Relaxed crystal structures

ScW2Ge (I41/amd), relaxed in r2SCAN:
{"group": "I4_1/amd", "origin": 2, "cell": {"a": 3.801, "c": 38.31}, "sites": [["Sc", "8e", 0, 0.25, 0.0951], ["W", "8e", 0, 0.25, 0.2806], ["W", "8e", 0, 0.25, 0.779], ["Ge", "8e", 0, 0.25, 0.1695]]}

ScW2Ge (P42/n), relaxed in r2SCAN:
{"group": "P4_2/n", "origin": 2, "cell": {"a": 10.127, "c": 5.245}, "sites": [["W", "8g", 0.1695, 0.6533, 0.7026], ["Sc", "8g", 0.0926, 0.278, 0.5335], ["W", "8g", 0.074, 0.541, 0.2325], ["Ge", "8g", 0.043, 0.2897, 0.0404]]}

ScW2Ge (Pmma), relaxed in r2SCAN:
{"group": "Pmma", "cell": {"a": 4.468, "b": 3.214, "c": 97.65}, "sites": [["Ge", "2e", 0.25, 0, 0.012], ["Sc", "2f", 0.75, 0.5, 0.0142], ["Sc", "2e", 0.25, 0, 0.0403], ["Ge", "2f", 0.75, 0.5, 0.0425], ["Ge", "2f", 0.25, 0.5, 0.0664], ["Sc", "2e", 0.75, 0, 0.0687], ["Sc", "2f", 0.25, 0.5, 0.0947], ["Ge", "2e", 0.75, 0, 0.097], ["Ge", "2e", 0.25, 0, 0.1209], ["Sc", "2f", 0.75, 0.5, 0.1232], ["Sc", "2e", 0.25, 0, 0.1492], ["Ge", "2f", 0.75, 0.5, 0.1514], ["Ge", "2f", 0.25, 0.5, 0.1754], ["Sc", "2e", 0.75, 0, 0.1777], ["Sc", "2f", 0.25, 0.5, 0.2037], ["Ge", "2e", 0.75, 0, 0.206], ["Ge", "2e", 0.25, 0, 0.2298], ["Sc", "2f", 0.75, 0.5, 0.2323], ["Sc", "2e", 0.25, 0, 0.2573], ["Ge", "2f", 0.75, 0.5, 0.2625], ["W", "2f", 0.25, 0.5, 0.2825], ["W", "2e", 0.75, 0, 0.2837], ["W", "2e", 0.25, 0, 0.3056], ["W", "2f", 0.75, 0.5, 0.3059], ["W", "2f", 0.25, 0.5, 0.3286], ["W", "2e", 0.75, 0, 0.3285], ["W", "2e", 0.25, 0, 0.3514], ["W", "2f", 0.75, 0.5, 0.3515], ["W", "2f", 0.25, 0.5, 0.3743], ["W", "2e", 0.75, 0, 0.3743], ["W", "2e", 0.25, 0, 0.3972], ["W", "2f", 0.75, 0.5, 0.3972], ["W", "2f", 0.25, 0.5, 0.42], ["W", "2e", 0.75, 0, 0.42], ["W", "2e", 0.25, 0, 0.4429], ["W", "2f", 0.75, 0.5, 0.4429], ["W", "2f", 0.25, 0.5, 0.4657], ["W", "2e", 0.75, 0, 0.4657], ["W", "2e", 0.25, 0, 0.4886], ["W", "2f", 0.75, 0.5, 0.4886]]}

ScW2Ge (P-1), relaxed in r2SCAN:
{"group": "P-1", "cell": {"a": 5.465, "b": 5.487, "c": 49.086, "alpha": 89.9, "beta": 91.02, "gamma": 72.12}, "sites": [["Ge", "2i", 0.8688, 0.4204, 0.0183], ["Sc", "2i", 0.7827, 0.9451, 0.0206], ["Sc", "2i", 0.3609, 0.5488, 0.0333], ["Ge", "2i", 0.2751, 0.073, 0.036], ["Ge", "2i", 0.013, 0.9141, 0.0725], ["Sc", "2i", 0.9271, 0.4391, 0.0749], ["Sc", "2i", 0.5056, 0.0405, 0.0876], ["Ge", "2i", 0.4171, 0.5651, 0.0898], ["Ge", "2i", 0.1607, 0.4033, 0.1274], ["Sc", "2i", 0.0716, 0.9278, 0.1294], ["Sc", "2i", 0.6504, 0.5275, 0.1409], ["Ge", "2i", 0.5642, 0.0504, 0.1436], ["Ge", "2i", 0.2997, 0.8834, 0.1827], ["Sc", "2i", 0.2223, 0.4013, 0.1865], ["Sc", "2i", 0.796, 0.9825, 0.1953], ["Ge", "2i", 0.6944, 0.5137, 0.1956], ["Ge", "2i", 0.3285, 0.384, 0.2542], ["Sc", "2i", 0.3316, 0.8832, 0.2398], ["Sc", "2i", 0.8336, 0.3932, 0.2459], ["Ge", "2i", 0.8329, -0.1018, 0.2545], ["W", "2i", 0.091, 0.1367, 0.2941], ["W", "2i", 0.5882, 0.1399, 0.2964], ["W", "2i", 0.0878, 0.6388, 0.2962], ["W", "2i", 0.5845, 0.6415, 0.2938], ["W", "2i", 0.3461, 0.3865, 0.3407], ["W", "2i", 0.8455, 0.3868, 0.3402], ["W", "2i", 0.346, 0.8861, 0.3402], ["W", "2i", 0.846, 0.8858, 0.3406], ["W", "2i", 0.104, 0.133, 0.3859], ["W", "2i", 0.6042, 0.133, 0.3859], ["W", "2i", 0.1042, 0.6331, 0.3859], ["W", "2i", 0.6044, 0.6331, 0.3859], ["W", "2i", 0.3624, 0.3797, 0.4317], ["W", "2i", 0.8625, 0.3799, 0.4315], ["W", "2i", 0.3625, 0.8799, 0.4315], ["W", "2i", 0.8626, 0.88, 0.4317], ["W", "2i", 0.1209, 0.1267, 0.4772], ["W", "2i", 0.6208, 0.1266, 0.4772], ["W", "2i", 0.1209, 0.6266, 0.4772], ["W", "2i", 0.6208, 0.6265, 0.4772]]}

ScW2Ge (P-1), relaxed in r2SCAN:
{"group": "P-1", "cell": {"a": 5.474, "b": 5.366, "c": 47.663, "alpha": 88.28, "beta": 88.93, "gamma": 81.96}, "sites": [["Sc", "2i", 0.9974, 0.2439, 0.024], ["Sc", "2i", 0.4965, 0.7442, 0.024], ["Ge", "2i", 0.9954, 0.7414, 0.034], ["Ge", "2i", 0.4958, 0.2417, 0.034], ["Ge", "2i", 0.7408, 0.9821, 0.0723], ["Ge", "2i", 0.2408, 0.4821, 0.0723], ["Sc", "2i", 0.2394, 0.9796, 0.0824], ["Sc", "2i", 0.7395, 0.4796, 0.0823], ["Sc", "2i", 0.2333, 0.4677, 0.1303], ["Sc", "2i", 0.7334, 0.9677, 0.1302], ["Ge", "2i", 0.232, 0.9652, 0.1402], ["Ge", "2i", 0.732, 0.4651, 0.1405], ["Ge", "2i", 0.9791, 0.206, 0.1785], ["Ge", "2i", 0.4752, 0.7055, 0.1785], ["Sc", "2i", 0.4804, 0.2031, 0.1886], ["Sc", "2i", 0.9713, 0.7033, 0.1886], ["Sc", "2i", 1.0058, 0.1915, 0.2371], ["Sc", "2i", 0.4334, 0.6906, 0.2371], ["Ge", "2i", 0.9352, 0.6827, 0.2473], ["Ge", "2i", 0.5013, 0.1946, 0.2472], ["W", "2i", 0.9689, 0.9243, 0.292], ["W", "2i", 0.4595, 0.9293, 0.2919], ["W", "2i", 0.2139, 0.4275, 0.2899], ["W", "2i", 0.7141, 0.4275, 0.2892], ["W", "2i", 0.0823, 0.1698, 0.3371], ["W", "2i", 0.5824, 0.1662, 0.337], ["W", "2i", 0.3343, 0.6614, 0.3371], ["W", "2i", 0.8342, 0.665, 0.337], ["W", "2i", 0.9523, 0.9039, 0.3835], ["W", "2i", 0.4524, 0.9042, 0.3834], ["W", "2i", 0.2024, 0.4041, 0.3835], ["W", "2i", 0.7024, 0.404, 0.3836], ["W", "2i", 0.0718, 0.1421, 0.4302], ["W", "2i", 0.5715, 0.1423, 0.4301], ["W", "2i", 0.3211, 0.6427, 0.4302], ["W", "2i", 0.8213, 0.6426, 0.4301], ["W", "2i", 0.9403, 0.8811, 0.4767], ["W", "2i", 0.4408, 0.8805, 0.4767], ["W", "2i", 0.1903, 0.3809, 0.4767], ["W", "2i", 0.6905, 0.3808, 0.4767]]}

ScW2Ge (C2/m), relaxed in r2SCAN:
{"group": "C2/m", "cell": {"a": 9.741, "b": 4.33, "c": 67.078, "beta": 89.02}, "sites": [["Ge", "4i", 0.4078, 0, 0.0137], ["Ge", "4i", 0.5861, 0, 0.0412], ["Ge", "4i", 0.401, 0, 0.0686], ["Ge", "4i", 0.5789, 0, 0.0961], ["Ge", "4i", 0.3951, 0, 0.1236], ["Ge", "4i", 0.5733, 0, 0.151], ["Ge", "4i", 0.3882, 0, 0.1785], ["Ge", "4i", 0.5652, 0, 0.2063], ["Ge", "4i", 0.3801, 0, 0.2333], ["Ge", "4i", 0.5469, 0, 0.2627], ["Sc", "4i", 0.1321, 0, 0.0137], ["Sc", "4i", 0.8617, 0, 0.0412], ["Sc", "4i", 0.1254, 0, 0.0686], ["Sc", "4i", 0.8548, 0, 0.0961], ["Sc", "4i", 0.119, 0, 0.1236], ["Sc", "4i", 0.8488, 0, 0.1512], ["Sc", "4i", 0.1123, 0, 0.1785], ["Sc", "4i", 0.841, 0, 0.206], ["Sc", "4i", 0.1022, 0, 0.2341], ["Sc", "4i", 0.8323, 0, 0.2635], ["W", "4i", 0.1175, 0, 0.2826], ["W", "4i", 0.3804, 0, 0.2939], ["W", "4i", 0.6616, 0, 0.3041], ["W", "4i", 0.9353, 0, 0.315], ["W", "4i", 0.2131, 0, 0.327], ["W", "4i", 0.4896, 0, 0.3378], ["W", "4i", 0.7652, 0, 0.3489], ["W", "4i", 0.0416, 0, 0.36], ["W", "4i", 0.3186, 0, 0.3714], ["W", "4i", 0.5951, 0, 0.3825], ["W", "4i", 0.8716, 0, 0.3937], ["W", "4i", 0.1481, 0, 0.4048], ["W", "4i", 0.4249, 0, 0.4161], ["W", "4i", 0.7015, 0, 0.4273], ["W", "4i", 0.9781, 0, 0.4385], ["W", "4i", 0.2548, 0, 0.4496], ["W", "4i", 0.5317, 0, 0.4609], ["W", "4i", 0.8083, 0, 0.472], ["W", "4i", 0.085, 0, 0.4832], ["W", "4i", 0.3616, 0, 0.4944]]}

ScW2Ge (P-1), relaxed in r2SCAN:
{"group": "P-1", "cell": {"a": 5.465, "b": 5.481, "c": 29.502, "alpha": 88.17, "beta": 86.7, "gamma": 72.59}, "sites": [["Sc", "2i", 0.041, 0.1097, 0.2811], ["Sc", "2i", 0.1144, 0.5902, 0.3691], ["Sc", "2i", 0.2299, 0.0588, 0.4647], ["Sc", "2i", 0.3412, 0.5393, 0.5538], ["Sc", "2i", 0.4546, 0.9917, 0.6444], ["Sc", "2i", 0.4563, 0.3984, 0.7288], ["W", "2i", 0.0925, 0.1149, 0.1143], ["W", "2i", 0.0927, 0.6148, 0.1134], ["W", "2i", 0.1359, 0.1282, 0.9619], ["W", "2i", 0.136, 0.6284, 0.9619], ["W", "2i", 0.1781, 0.1421, 0.8128], ["W", "2i", 0.1764, 0.6437, 0.8084], ["W", "2i", 0.3175, 0.861, 0.191], ["W", "2i", 0.3216, 0.3592, 0.1875], ["W", "2i", 0.3642, 0.3716, 0.0381], ["W", "2i", 0.3644, 0.8718, 0.0383], ["W", "2i", 0.4069, 0.3854, 0.8858], ["W", "2i", 0.4071, 0.8844, 0.8865], ["Ge", "2i", 0.0329, 0.1071, 0.3763], ["Ge", "2i", 0.0542, 0.6102, 0.2574], ["Ge", "2i", 0.1368, 0.5824, 0.4675], ["Ge", "2i", 0.2535, 0.0619, 0.5583], ["Ge", "2i", 0.3522, 0.5226, 0.6449], ["Ge", "2i", 0.4509, 0.9028, 0.7432]]}
